Relaxed structures: SrFeN2

In SrFeN2, a fraction x of the Fe atoms was replaced by Co. Every composition used one cell of 16 atoms with 4 of these sites, and the atoms and the lattice relaxed.

SrFeN2 (Cmce), relaxed in PBEsol (VASP):
{"group": "Cmce", "cell": {"a": 5.489, "b": 10.847, "c": 7.299}, "sites": [["Fe", "8f", 0, 0.059, 0.3658], ["N", "8e", 0.25, 0.1181, 0.25], ["N", "8f", 0, 0.1112, 0.6003], ["Sr", "8f", 0, 0.1636, 0.9349]]}

SrFeN2 (Cmce), relaxed in optPBE-vdW (VASP):
{"group": "Cmce", "cell": {"a": 5.567, "b": 11.029, "c": 7.407}, "sites": [["Fe", "8f", 0, 0.0592, 0.3654], ["N", "8e", 0.25, 0.1183, 0.25], ["N", "8f", 0, 0.1109, 0.5996], ["Sr", "8f", 0, 0.1636, 0.9336]]}

Sr2FeCoN4 (Cmc21), relaxed in PBEsol (VASP):
{"group": "Cmc2_1", "cell": {"a": 5.497, "b": 10.841, "c": 7.281}, "sites": [["Co", "4a", 0, 0.3061, 0.3676], ["Fe", "4a", 0, 0.188, 0.6334], ["N", "4a", 0, 0.1329, 0.4015], ["N", "4a", 0, 0.3571, 0.6048], ["N", "8b", 0.2498, 0.3679, 0.2464], ["Sr", "4a", 0, 0.0916, 0.0634], ["Sr", "4a", 0, 0.4186, 0.9364]]}

Sr2FeCoN4 (Cmc21), relaxed in optPBE-vdW (VASP):
{"group": "Cmc2_1", "cell": {"a": 5.571, "b": 11.03, "c": 7.392}, "sites": [["Co", "4a", 0, 0.3061, 0.367], ["Fe", "4a", 0, 0.1873, 0.634], ["N", "4a", 0, 0.1329, 0.4026], ["N", "4a", 0, 0.3562, 0.6043], ["N", "8b", 0.25, 0.3688, 0.2462], ["Sr", "4a", 0, 0.0916, 0.0651], ["Sr", "4a", 0, 0.4189, 0.9345]]}

Sr4FeCo3N8 (Cm), relaxed in PBEsol (VASP):
{"group": "Cm", "cell": {"a": 10.841, "b": 5.5, "c": 7.269, "beta": 90.43}, "sites": [["Co", "2a", 0.0592, 0, 0.3659], ["Co", "2a", 0.0593, 0.5, 0.1352], ["Co", "2a", 0.4446, 0.5, 0.6318], ["Fe", "2a", 0.4384, 0, 0.8669], ["N", "2a", 0.1079, 0.5, 0.8963], ["N", "2a", 0.1148, 0, 0.6014], ["N", "2a", 0.3856, 0, 0.0985], ["N", "2a", 0.3879, 0.5, 0.3978], ["N", "4b", 0.1207, 0.2495, 0.2491], ["N", "4b", 0.383, 0.2504, 0.7538], ["Sr", "2a", 0.159, 0, 0.9386], ["Sr", "2a", 0.1665, 0.5, 0.563], ["Sr", "2a", 0.3331, 0.5, 0.0643], ["Sr", "2a", 0.3363, 0, 0.4345]]}

Sr4FeCo3N8 (Cm), relaxed in optPBE-vdW (VASP):
{"group": "Cm", "cell": {"a": 11.039, "b": 5.571, "c": 7.381, "beta": 90.38}, "sites": [["Co", "2a", 0.0598, 0, 0.3648], ["Co", "2a", 0.06, 0.5, 0.1357], ["Co", "2a", 0.4444, 0.5, 0.6326], ["Fe", "2a", 0.4373, 0, 0.8664], ["N", "2a", 0.1066, 0.5, 0.8967], ["N", "2a", 0.1143, 0, 0.6002], ["N", "2a", 0.386, 0, 0.0975], ["N", "2a", 0.3885, 0.5, 0.399], ["N", "4b", 0.1226, 0.2497, 0.2489], ["N", "4b", 0.3816, 0.2502, 0.7542], ["Sr", "2a", 0.1591, 0, 0.9366], ["Sr", "2a", 0.1667, 0.5, 0.5649], ["Sr", "2a", 0.3328, 0.5, 0.0667], ["Sr", "2a", 0.3362, 0, 0.4325]]}

SrCoN2 (Cmce), relaxed in PBEsol (VASP):
{"group": "Cmce", "cell": {"a": 5.513, "b": 10.821, "c": 7.265}, "sites": [["Co", "8f", 0, 0.0592, 0.3662], ["N", "8e", 0.25, 0.1184, 0.25], ["N", "8f", 0, 0.1129, 0.6008], ["Sr", "8f", 0, 0.1637, 0.9365]]}

SrCoN2 (Cmce), relaxed in optPBE-vdW (VASP):
{"group": "Cmce", "cell": {"a": 5.58, "b": 11.029, "c": 7.376}, "sites": [["Co", "8f", 0, 0.0601, 0.3653], ["N", "8e", 0.25, 0.1209, 0.25], ["N", "8f", 0, 0.112, 0.5998], ["Sr", "8f", 0, 0.1641, 0.9342]]}
